Relaxed structures: amorphous Ge13S50Te37

A learned potential made each cell by melting and quenching, and DFT then relaxed it at 0 K.

A cell of the glass, with its volume free (Ge13S50Te37), relaxed in r2SCAN+rVV10:
100
Lattice="14.4746 0 0 0 14.4746 0 0 0 14.4746" pbc="T T T"
S 5.065 8.345 0.222
Te 6.652 10.236 0.442
S 8.111 12.817 0.485
Te 5.229 13.64 0.584
Te 10.454 11.253 0.75
S 12.409 9.677 1.133
Te 2.375 10.7 1.24
Te 12.981 0.621 1.355
S 3.911 2.842 1.393
S 1.235 4.949 1.641
Te 10.208 3.506 1.764
S 13.709 4.498 1.909
Te 8.729 1.098 2.02
S 4.697 1.441 2.571
Te 4.709 11.188 2.935
S 1.514 14.443 3.043
S 0.078 7.855 3.255
S 7.301 7.856 3.264
Ge 1.519 12.168 3.263
Te 10.406 12.241 3.321
S 2.034 4.724 3.505
S 7.616 5.845 3.533
Ge 13.281 6.027 3.499
S 11.094 6.39 3.531
S 3.814 7.872 3.686
S 13.886 11.763 3.823
Ge 1.877 6.895 4.167
Te 7.278 1.325 4.288
Te 3.262 0.709 4.491
Te 8.113 11.333 4.496
S 3.05 11.58 4.746
Te 8.698 8.768 5.16
S 10.614 3.104 5.351
S 12.071 0.326 5.515
S 5.067 5.004 5.535
Ge 11.263 5.263 5.49
S 7.082 5.384 5.457
S 13.522 5.225 5.583
Ge 4.22 7.086 5.766
Te 12.111 9.228 5.914
Ge 14.002 12.176 6.057
S 8.548 0.224 6.17
S 2.075 6.9 6.401
S 11.981 13.073 6.588
S 1.249 13.46 6.663
Te 1.891 2.958 6.895
S 5.353 12.576 6.899
S 5.52 1.746 7.019
S 10.083 6.281 6.997
S 5.55 8.384 6.988
S 14.044 10.144 7
Te 12.017 2.238 7.156
Ge 6.694 14.346 7.328
S 10.368 10.026 7.36
S 2.716 10.535 8.1
S 8.322 3.496 8.199
S 0.784 4.376 8.598
Ge 4.283 9.082 8.689
Te 0.571 0.235 8.765
Te 3.818 2.173 8.984
Te 10.409 4.434 8.984
Ge 5.501 12.277 9.104
S 4.842 4.344 9.167
Te 9.841 8.394 9.171
Te 10.898 0.566 9.421
S 7.186 13.723 9.44
S 3.415 7.334 9.743
S 5.882 10.195 9.841
Ge 6.964 4.052 9.872
S 14.333 8.678 10.12
Ge 2.317 11.535 10.083
Te 14.349 12.334 10.05
S 3.835 13.179 10.309
S 7.307 6.132 10.622
S 10.923 2.612 10.688
Te 1.678 3.644 10.703
Te 8.918 10.287 10.9
Ge 1.788 8.314 10.985
S 7.247 2.583 11.513
Te 12.408 7.232 11.561
Te 0.109 1.563 11.685
S 2.662 10.201 11.846
Te 11.403 11.028 11.823
Te 10.649 13.77 12.248
Te 4.957 2.257 12.299
Ge 6.303 5.924 12.629
Te 7.923 13.471 12.638
S 5.239 7.911 12.709
S 4.479 4.598 12.802
S 1.831 6.896 12.759
S 10.958 5.72 12.971
S 5.217 11.712 13.567
Te 14.17 7.32 13.729
Te 13.817 13.494 13.803
Te 2.18 2.055 14.047
Te 2.596 13.754 14.025
Te 14.124 10.371 14.088
Te 11.521 2.334 14.179
Te 9.373 7.098 14.179
S 7.636 5.467 14.347

A cell of the glass, with its volume free (Ge13S50Te37), relaxed in r2SCAN+rVV10:
100
Lattice="14.5402 0 0 0 14.5402 0 0 0 14.5402" pbc="T T T"
S 11.082 7.954 0.105
Te 2.153 12.328 0.166
Te 12.961 13.818 0.195
S 10.903 3.967 0.807
Te 5.982 12.077 0.761
Te 4.982 5.857 1.401
Ge 9.041 4.951 1.516
S 13.348 11.756 1.61
Te 11.071 0.08 1.993
S 1.656 7.875 2.05
S 2.975 1.352 2.219
S 7.746 3.27 2.202
Ge 11.204 7.484 2.25
S 6.697 13.873 2.329
S 13.954 2.866 2.43
Ge 12.216 4.244 2.589
S 13.058 6.301 2.564
Te 2.465 5.851 2.741
S 1.541 0.132 2.939
Te 5.1 10.367 2.928
S 10.062 10.568 2.986
S 9.397 6.453 3.104
Te 6.133 4.443 3.542
S 8.229 9.733 3.509
Te 2.434 10.695 3.504
S 8.131 13.153 3.53
S 11.461 9.23 3.64
S 12.411 14.396 3.999
Ge 13.063 1.953 4.294
S 11.406 3.468 4.528
Te 2.575 13.216 4.678
S 3.565 6.244 4.959
S 14.425 5.637 5.424
S 7.735 10.073 5.423
Te 6.447 12.283 5.376
S 0.025 1.864 5.944
S 7.476 2.246 5.874
Te 14.491 11.15 5.887
S 13.233 9.085 6.202
Ge 1.845 6.05 6.408
S 10.82 6.861 6.518
S 4.183 0.864 6.596
Ge 14.355 3.892 6.845
Te 8.535 6.233 6.821
S 10.623 0.387 6.882
Te 4.046 11.177 6.986
Te 5.519 2.775 7.179
S 13.061 12.588 7.189
S 2.008 8.039 7.416
S 7.939 12.521 7.38
Ge 8.641 1.211 7.486
S 1.828 4.299 7.816
S 12.411 3.712 7.929
Ge 14.404 8.477 7.968
Ge 11.765 5.848 8.296
Te 5.135 8.02 8.332
S 7.342 14.159 8.419
S 1.456 14.127 8.551
Ge 3.686 14.369 8.558
Te 7.78 8.206 8.687
S 10.865 14.083 8.727
S 10.951 10.206 8.757
S 13.72 6.665 9.019
S 4.672 12.393 8.979
S 9.088 2.703 9.08
Ge 12.853 11.385 9.087
S 0.152 10.138 9.425
S 4.596 6.004 9.788
Ge 1.593 0.929 10.329
S 3.842 1.241 10.297
S 0.286 2.732 10.373
Te 10.248 6.063 10.404
Te 10.786 1.449 10.493
Te 9.652 10.648 10.776
S 12.765 12.491 11.048
Te 6.856 2.648 11.214
Te 1.465 6.332 11.383
Te 6.179 5.98 11.568
Te 12.153 4.973 12.045
Te 2.233 9.386 12.003
Te 9.067 13.659 12.06
S 0.919 0.038 12.244
Te 3.161 12.081 12.157
Te 11.998 10.628 12.382
Ge 14.357 2.002 12.468
Te 5.999 8.632 12.534
Te 9.24 2.92 12.678
S 2.598 4.626 12.809
Te 13.861 6.991 12.901
S 12.315 1.618 13.1
S 5.702 2.973 13.362
S 9.03 0.875 13.889
Te 8.648 8.274 14.097
Te 8.785 11.81 14.105
Te 0.909 3.694 14.164
Te 3.767 8.509 14.158
S 5.762 1.152 14.323
S 7.907 5.89 14.349
Te 3.402 0.643 14.397
Te 14.493 10.459 14.485

A cell of the glass, with its volume free (Ge13S50Te37), relaxed in r2SCAN+rVV10:
100
Lattice="14.5287 0 0 0 14.5287 0 0 0 14.5287" pbc="T T T"
Te 10.646 7.092 0.189
S 7.15 5.3 0.698
Ge 1.271 11.552 0.707
Te 11.229 11.886 0.74
Te 8.617 12.49 0.686
Te 1.315 0.742 0.835
Te 8.973 3.604 0.809
S 3.468 11.273 0.98
S 5.57 8.418 1.078
S 9.165 8.57 1.383
Ge 1.149 8.167 1.582
S 14.456 10.037 1.631
S 0.319 13.295 1.707
S 3.502 0.526 1.836
S 13.981 6.756 1.76
S 9.822 1.115 2.003
S 12.92 3.718 1.978
S 2.121 4.06 2.244
S 11.647 0.47 2.678
Ge 0.18 4.877 2.762
Te 4.89 4.792 3.203
S 2.681 8.117 3.155
S 6.057 12.617 3.154
Ge 12.646 2.233 3.61
Te 8.474 3.129 3.661
Te 6.083 1.545 3.75
S 0.144 1.432 4.092
S 12.802 11.953 4.073
S 7.193 13.926 4.215
Te 3.396 0.133 4.251
S 7.064 5.069 4.275
S 4.349 12.341 4.258
S 9.418 10.36 4.436
Te 3.038 3.462 4.9
S 14.526 5.13 5.003
S 13.785 8.454 4.98
Ge 1.495 8.668 4.978
Te 12.15 5.502 5.148
S 11.607 3.156 5.39
S 10.194 8.817 5.525
Ge 13.835 10.624 5.533
S 1.529 10.836 5.549
S 9.452 12.049 5.594
S 6.503 8.144 5.937
Ge 11.628 12.527 5.871
S 11.799 0.155 6.318
S 2.614 7.263 6.26
Te 0.365 1.873 6.461
S 8.217 1.775 6.891
Ge 8.53 8.066 6.869
S 0.628 14.07 7.044
Te 5.835 6.055 7.092
S 9.231 5.969 7.276
S 12.683 11.201 7.359
Te 4.481 3.154 7.464
S 2.631 13.931 7.509
Te 6.074 0.899 7.681
Te 6.961 11.06 7.926
Ge 2.284 8.104 8.293
Te 11.367 6.339 8.45
S 8.378 12.895 8.5
S 3.532 9.95 8.563
Te 9.717 2.362 8.667
S 0.126 8.425 8.708
Te 11.519 0.214 8.795
S 8.222 9.175 8.83
Te 2.752 1.254 9.339
S 5.154 6.874 9.3
Te 1.866 11.492 9.429
Te 13.112 3.313 9.515
S 3.154 6.481 9.573
Te 5.265 12.345 10.39
S 10.167 6.89 10.512
Te 13.876 5.65 10.741
S 1.058 14.412 10.674
Te 7.752 13.618 10.783
Te 0.546 9.534 10.881
Te 10.73 9.169 11.041
Te 5.55 3.02 11.247
S 7.51 4.428 11.6
Te 14.527 1.758 11.679
Te 2.34 3.268 11.676
Te 10.671 0.158 11.995
S 4.478 9.66 12.263
S 4.445 13.314 12.515
S 7.672 7.827 12.555
Te 10.956 3.1 12.699
Te 12.223 12.601 12.745
S 4.526 6.09 12.924
S 1.295 11.636 12.992
Ge 6.736 5.889 13.099
Te 12.374 8.618 13.164
Te 13.071 4.66 13.278
Ge 3.55 11.428 13.269
S 7.525 11.016 13.638
Te 5.05 2.374 13.899
Ge 4.203 8.102 13.859
S 1.991 7.768 14.108
Te 7.46 1.322 14.411
Ge 7.473 8.938 14.478

A cell of the glass, with its volume free (Ge13S50Te37), relaxed in r2SCAN+rVV10:
100
Lattice="14.4325 0 0 0 14.4325 0 0 0 14.4325" pbc="T T T"
Ge 4.75 4.19 0.374
S 2.803 5.161 0.647
S 6.431 5.615 0.784
Te 5.857 9.442 0.806
S 2.253 9.56 0.829
Te 12.824 5.603 1.218
S 10.677 10.55 1.296
S 5.157 2.276 1.475
Ge 12.341 12.007 1.574
Te 0.351 2.901 2.147
S 11.657 14.139 2.069
S 6.493 12.812 2.363
Te 12.015 3.392 2.703
Te 7.816 4.869 2.784
S 7.122 9.213 2.848
S 8.448 12.899 2.919
S 3.279 14.049 2.856
S 0.208 0.541 3.05
Te 3.296 2.102 3.041
S 13.897 11.28 2.981
S 4.33 7.035 3.119
Te 14.052 7.239 3.093
Te 2.564 5.311 3.247
S 11.859 8.278 3.567
S 12.78 0.251 3.734
Te 8.99 0.727 3.831
S 3.93 10.612 3.773
Ge 6.137 11.045 3.751
Ge 12.51 10.225 4.389
Ge 3.855 8.581 4.688
S 10.71 11.473 4.818
S 3.77 13.691 4.784
Te 6.181 5.401 4.969
Te 6.912 1.707 5.259
Te 13.33 4.879 5.446
S 1.748 8.569 5.416
Te 8.709 4.711 5.853
S 2.809 5.108 5.92
S 8.866 7.238 5.894
Te 7.366 11.531 5.99
Te 1.767 13.566 6.172
S 5.363 8.295 6.292
Te 1.859 1.887 6.511
S 13.384 10.195 6.455
S 10.656 7.801 6.636
Te 13.58 2.472 6.738
Ge 1.702 6.77 6.822
Ge 11.646 11.559 6.858
S 13.997 6.405 7.266
S 12.482 13.542 7.376
Te 10.337 0.242 7.47
Te 5.281 10.446 7.469
S 7.103 0.978 7.576
Te 5.349 13.687 7.686
S 10.096 11.054 8.386
S 6.144 5.98 8.452
Ge 10.263 8.82 8.617
S 2.686 7.544 8.678
S 9.896 5.365 9.173
S 5.316 4.319 9.324
S 8.247 8.57 9.544
S 13.124 10.183 9.598
Te 4.098 0.726 9.733
S 1.908 4.02 9.684
Ge 8.005 6.345 9.715
S 12.204 8.307 9.655
S 13.73 1.43 9.76
S 3.254 11.132 9.923
Te 10.124 0.266 10.239
Ge 2.027 6.178 10.323
Te 2.219 13.205 10.415
Te 13.98 3.886 10.471
Te 7.914 12.963 10.676
S 0.085 6.546 11.236
S 14.373 10.288 11.182
Te 10.454 3.878 11.267
Ge 5.216 5.142 11.414
Te 5.249 10.691 11.386
Te 13.357 0.039 11.696
S 7.239 6.028 11.81
S 3.697 6.73 11.772
Te 6.479 0.466 11.906
S 10.894 10.698 12.05
S 11.049 5.973 12.406
S 4.853 3.358 12.702
Te 1.298 0.933 12.851
Ge 12.922 10.465 12.909
Te 0.146 3.387 13.258
Te 7.814 9.58 13.346
S 4.559 12.05 13.267
S 10.957 2.645 13.56
Te 1.09 8.034 13.718
Te 10.009 14.037 13.695
Ge 9.684 11.398 13.86
Te 2.302 11.607 13.965
S 13.443 12.334 14.08
S 7.859 0.414 14.223
S 13.249 8.689 14.233
Te 8.796 3.378 14.259
Te 9.608 6.074 14.345

A cell of the glass, with its volume free (Ge13S50Te37), relaxed in r2SCAN+rVV10:
100
Lattice="14.5711 0 0 0 14.5711 0 0 0 14.5711" pbc="T T T"
Te 11.656 1.491 0.032
Te 5.815 9.506 0.168
Te 12.663 6.048 0.348
Te 8.984 10.295 0.408
S 0.634 2.524 0.556
S 2.297 13.752 0.677
Te 11.764 9.954 0.833
Ge 3.986 3.261 1.103
S 10.463 4.945 1.207
S 6.144 3.85 1.32
S 2.984 5.258 1.4
S 8.347 14.281 1.449
Te 9.348 1.902 1.662
Ge 1.646 1.013 1.799
S 1.455 10.482 1.835
Te 12.575 12.38 1.871
Te 6.164 0.508 2.387
S 13.067 7.162 2.476
Ge 2.481 12.419 2.457
S 8.546 10.99 2.725
S 3.38 1.998 2.875
S 4.602 11.784 2.895
S 4.565 7.942 3.138
Ge 4.153 5.75 3.24
S 6.012 4.444 3.29
S 0.286 0.226 3.402
S 0.066 6.222 3.376
S 8.149 7.538 3.503
S 1.218 9.403 3.537
S 5.53 13.322 3.905
Te 10.723 1.794 4.129
Te 9.661 9.353 4.082
S 13.815 9.741 4.174
S 13.883 4.589 4.345
S 1.645 13.497 4.258
Te 9.97 4.438 4.478
Ge 6.274 8.091 4.585
Te 10.807 12.495 4.691
S 2.964 5.233 5.085
S 6.313 10.108 5.527
S 12.844 13.311 5.841
S 13.877 10.328 6.129
Te 4.066 1.06 6.172
S 6.105 6.612 6.247
S 11.698 7.17 6.247
Ge 13.262 5.547 6.281
S 2.945 8.659 6.253
S 12.53 0.606 6.541
Ge 3.886 6.661 6.532
Te 6.485 3.376 6.673
S 3.886 12.123 6.834
Te 9.027 4.341 7.024
Ge 4.567 9.985 6.982
Te 9.09 12.39 6.993
Te 6.58 0.621 7.148
Ge 13.308 8.433 7.231
S 0.271 6.788 7.253
S 12.94 3.649 7.377
S 1.998 12.166 7.664
Te 9.167 9.637 7.774
S 3.019 2.22 8.034
S 1.313 1.135 8.294
S 3.66 5.936 8.613
Te 11.411 0.128 8.891
S 5.22 9.361 9.038
S 12.883 9.021 9.352
Te 12.631 11.448 9.379
Te 11.751 3.884 9.516
S 1.546 8.794 9.486
Te 1.817 13.732 9.608
S 8.595 2.177 9.736
Ge 3.595 7.933 9.715
Te 7.014 6.136 9.802
Te 9.681 6.998 9.832
Te 9.826 11.169 9.951
Te 6.525 13.293 9.996
S 12.726 1.783 10.131
Te 0.823 4.638 10.397
Ge 8.301 0.309 10.992
Te 1.78 10.527 11.132
S 10.281 13.968 11.325
Ge 8.024 3.16 11.638
S 6.359 4.627 11.593
Te 13.256 5.922 11.552
Te 10.109 8.863 11.819
S 0.946 0.58 12.07
Te 4.034 7.297 12.17
S 7.097 12.272 12.204
S 9.887 4.212 12.305
S 2.122 4.271 12.331
Te 6.586 8.374 12.306
Te 14.226 9.942 12.794
S 7.53 1.359 12.863
Ge 1.783 2.189 13.148
Te 0.417 7.358 13.389
Te 5.496 13.123 13.749
S 3.994 2.095 13.82
S 4.202 11.086 13.885
Te 9.038 5.693 14.025
Te 11.341 13.462 14.116
